Relaxed structures from a DFT study of interstitial H at the Σ11 (113)[1-10] symmetric tilt grain boundary in fluorite CoSi2

They can include metastable forms and reference structures, such as a clean host or a free molecule. Learned potentials proposed many of the starting structures, and made any amorphous part.

A bicrystal and its third vector (Co60HSi120), relaxed in r2SCAN:
181
Lattice="9.3966 6.233 -0.0003 -5.638 6.233 0.0006 -0.0014 0.001 24.1878" pbc="T T T"
Si -1.75 3.026 0.037
Si 1.757 2.995 0.039
Si 3.635 9.228 0.038
Si 0.128 9.258 0.037
Si -3.771 4.718 1.105
Si 3.745 4.719 1.104
Si 0.014 4.78 1.134
Si 1.893 11.014 1.134
Si -1.887 6.44 1.386
Si 5.63 6.44 1.385
Si 0.011 0.151 1.491
Si 1.89 6.384 1.491
Co -1.87 4.108 2.032
Co 5.646 4.107 2.03
Co 1.872 4.043 2.054
Co 3.751 10.276 2.053
Si 1.884 1.765 2.294
Si -0.001 8.03 2.288
Si 3.762 7.998 2.294
Si 7.517 8.03 2.289
Si -0.009 3.488 3.291
Si 3.771 3.486 3.276
Si 1.868 9.721 3.289
Si 5.649 9.719 3.275
Co -0.001 1.211 3.485
Co -1.873 7.439 3.458
Co 1.876 7.444 3.485
Co 5.643 7.439 3.456
Si 1.877 5.192 4.048
Si 3.755 11.424 4.047
Si -1.878 5.199 4.054
Si 5.637 5.199 4.052
Si -3.75 6.878 4.729
Si 3.766 6.876 4.725
Si 7.514 6.891 4.747
Si -0.004 6.89 4.751
Co -3.758 4.625 5.249
Co 3.759 4.625 5.249
Co -0.001 4.633 5.26
Co 1.874 10.866 5.257
Si 5.642 8.554 5.549
Si -0.005 2.327 5.556
Si -1.876 8.554 5.552
Si 1.869 8.561 5.556
Si -1.878 4.058 6.442
Si 1.88 4.054 6.435
Si 5.636 4.059 6.444
Si 3.755 10.282 6.425
Co 1.879 1.745 6.737
Co 3.756 7.976 6.727
Co -0.004 7.993 6.775
Co 7.516 7.997 6.77
Si -3.77 5.737 7.237
Si 0.005 5.736 7.25
Si 3.747 5.735 7.244
Si 7.514 5.739 7.244
Si 0.003 1.191 7.954
Si -1.886 7.426 7.966
Si 1.882 7.427 7.958
Si 5.629 7.421 7.952
Co -1.881 5.181 8.512
Co 1.876 5.182 8.51
Co 5.631 5.187 8.507
Co 3.743 11.407 8.493
Si -1.878 2.887 8.747
Si 1.887 2.866 8.682
Si -0.005 9.135 8.743
Si 3.76 9.09 8.675
Si -3.714 4.575 9.599
Si -0.067 4.611 9.682
Si 3.834 4.613 9.701
Si 1.816 10.861 9.677
Co 0.041 2.324 10.019
Co -1.905 8.542 10.019
Co 5.605 8.505 10.008
Co 1.916 8.589 10.006
Si -0.026 0.054 10.478
Si 1.85 6.304 10.487
Si 5.653 6.146 10.613
Si -1.842 6.199 10.558
Co 1.882 4.033 10.781
Co 3.798 10.264 10.788
Si 1.896 1.541 10.974
Si 3.754 7.78 10.959
Si 7.519 7.946 10.964
Si 0.012 7.974 10.966
H -2.631 4.423 11.993
Co 0.088 5.685 12.018
Co 7.611 5.66 12.021
Si 3.629 3.236 12.132
Si 0.151 3.262 12.136
Co -3.677 5.521 12.113
Co 3.701 5.601 12.071
Si 5.519 9.395 12.131
Si 2.021 9.491 12.135
Si 1.881 1.453 13.228
Si 3.74 7.694 13.231
Si 0.019 7.785 13.198
Si 7.53 7.759 13.2
Si 5.65 6.035 13.481
Si -1.833 6.085 13.555
Si 1.865 6.101 13.59
Si 3.766 12.318 13.591
Co 0.016 2.195 14.141
Co -1.882 8.397 14.134
Co 5.627 8.366 14.133
Co 1.891 8.444 14.155
Si -0.003 4.472 14.4
Si 3.756 4.464 14.389
Si 1.872 10.718 14.4
Si -3.776 4.428 14.454
Si -1.882 2.753 15.377
Si 1.89 2.763 15.389
Si -0.007 9.001 15.381
Si 3.767 8.989 15.396
Co -1.883 5.032 15.571
Co 1.876 5.041 15.585
Co 5.627 5.045 15.559
Co 3.748 11.27 15.598
Si -0.002 1.057 16.149
Si -1.881 7.282 16.152
Si 1.88 7.292 16.151
Si 5.635 7.282 16.161
Si -0.007 5.604 16.837
Si 7.504 5.605 16.834
Si -3.758 5.592 16.856
Si 3.759 5.593 16.852
Co 1.879 1.615 17.358
Co 3.758 7.848 17.366
Co -0.004 7.855 17.351
Co 7.515 7.856 17.355
Si -1.882 3.923 17.66
Si 1.885 3.921 17.657
Si 5.631 3.928 17.652
Si 3.761 10.152 17.664
Si -0.002 2.195 18.535
Si -1.88 8.422 18.546
Si 1.874 8.429 18.536
Si 5.637 8.422 18.548
Co 0.002 4.503 18.836
Co 1.876 10.737 18.836
Co -3.759 4.487 18.874
Co 3.759 4.486 18.873
Si 0.007 6.746 19.348
Si 7.525 6.746 19.349
Si -3.765 6.744 19.353
Si 3.751 6.742 19.356
Si -1.873 5.057 20.062
Si 1.874 5.058 20.058
Si 5.642 5.058 20.063
Si 3.751 11.29 20.058
Co 0 1.071 20.611
Co -1.878 7.293 20.609
Co 1.878 7.305 20.611
Co 5.64 7.293 20.61
Si 3.764 3.35 20.845
Si -0.007 3.387 20.781
Si 1.871 9.62 20.781
Si 5.643 9.583 20.846
Si 1.95 1.625 21.782
Si -0.079 7.88 21.801
Si 3.828 7.858 21.782
Si 7.438 7.88 21.802
Co 1.848 3.907 22.102
Co -1.853 3.96 22.117
Co 5.664 3.959 22.118
Co 3.727 10.141 22.103
Si 1.902 6.187 22.589
Si 3.782 12.42 22.59
Si -1.891 6.328 22.711
Si 5.626 6.328 22.711
Co -0.003 2.228 22.878
Co 1.876 8.461 22.879
Si -3.765 4.527 23.06
Si 3.752 4.527 23.06
Si -0.001 4.695 23.057
Si 1.878 10.928 23.058
Co -3.833 6.827 24.116
Co 3.683 6.827 24.114
Co 0.058 6.886 24.164
Co 7.576 6.888 24.165

A bicrystal and its third vector (Co30HSi60), relaxed in r2SCAN:
91
Lattice="7.5173 0 -0.0015 1.8793 6.233 0 -0.0048 0.0013 24.2153" pbc="T T T"
Si 1.752 2.99 0.04
Si 5.763 3.02 0.038
Si 3.741 4.714 1.105
Si 7.526 4.776 1.135
Si 3.746 0.202 1.388
Si 7.524 0.147 1.492
Co 5.641 4.102 2.031
Co 1.867 4.04 2.054
Si 1.878 1.762 2.297
Si 5.632 1.792 2.292
Si 3.765 3.482 3.278
Si 7.503 3.483 3.291
Co 3.759 1.202 3.459
Co 7.51 1.206 3.486
Si 1.872 5.187 4.049
Si 5.633 5.194 4.054
Si 1.882 0.64 4.729
Si 5.63 0.653 4.752
Co 3.755 4.621 5.252
Co 7.509 4.628 5.257
Si 3.758 2.317 5.554
Si 7.506 2.323 5.559
Si 1.872 4.045 6.43
Si 5.635 4.052 6.444
Co 1.874 1.738 6.739
Co 5.632 1.757 6.778
Si 3.744 5.731 7.238
Si 7.511 5.731 7.244
Si 3.749 1.183 7.963
Si 7.516 1.188 7.961
Co 1.859 5.173 8.5
Co 5.633 5.174 8.517
Si 1.88 2.856 8.685
Si 5.64 2.886 8.75
Si 3.8 4.581 9.604
Si 7.457 4.61 9.684
Co 3.724 2.289 10.016
Co 7.563 2.334 10.029
Si 7.484 0.061 10.479
Si 5.678 6.188 10.565
Co 1.918 4.041 10.801
Si 1.89 1.528 10.984
Si 5.642 1.729 10.976
H 4.89 4.425 12.011
Co 7.624 5.687 12.032
Si 3.637 3.173 12.147
Co 3.846 5.525 12.129
Si 7.684 3.263 12.152
Si 1.875 1.444 13.246
Si 5.655 1.546 13.213
Si 1.881 6.086 13.612
Si 5.686 6.077 13.576
Co 3.751 2.152 14.157
Co 7.534 2.197 14.162
Si 7.508 4.47 14.428
Si 3.736 4.437 14.477
Si 1.886 2.755 15.417
Si 5.637 2.754 15.404
Co 1.861 5.037 15.619
Co 5.628 5.031 15.596
Si 3.751 1.045 16.18
Si 7.509 1.055 16.172
Si 3.752 5.589 16.882
Si 7.502 5.601 16.866
Co 1.872 1.611 17.384
Co 5.629 1.619 17.378
Si 1.875 3.915 17.689
Si 5.628 3.92 17.686
Si 3.751 2.186 18.572
Si 7.507 2.192 18.562
Co 3.751 4.484 18.901
Co 7.509 4.5 18.866
Si 1.863 0.509 19.379
Si 5.636 0.511 19.375
Si 1.866 5.054 20.087
Si 5.635 5.055 20.09
Co 3.75 1.057 20.637
Co 7.507 1.069 20.64
Si 7.5 3.384 20.809
Si 3.754 3.346 20.872
Si 1.94 1.62 21.811
Si 5.549 1.642 21.828
Co 1.838 3.903 22.131
Co 5.654 3.955 22.146
Si 1.893 6.183 22.617
Si 3.737 0.09 22.737
Co 7.503 2.225 22.905
Si 3.742 4.522 23.088
Si 7.507 4.691 23.086
Co 1.794 0.59 24.142
Co 5.687 0.648 24.192
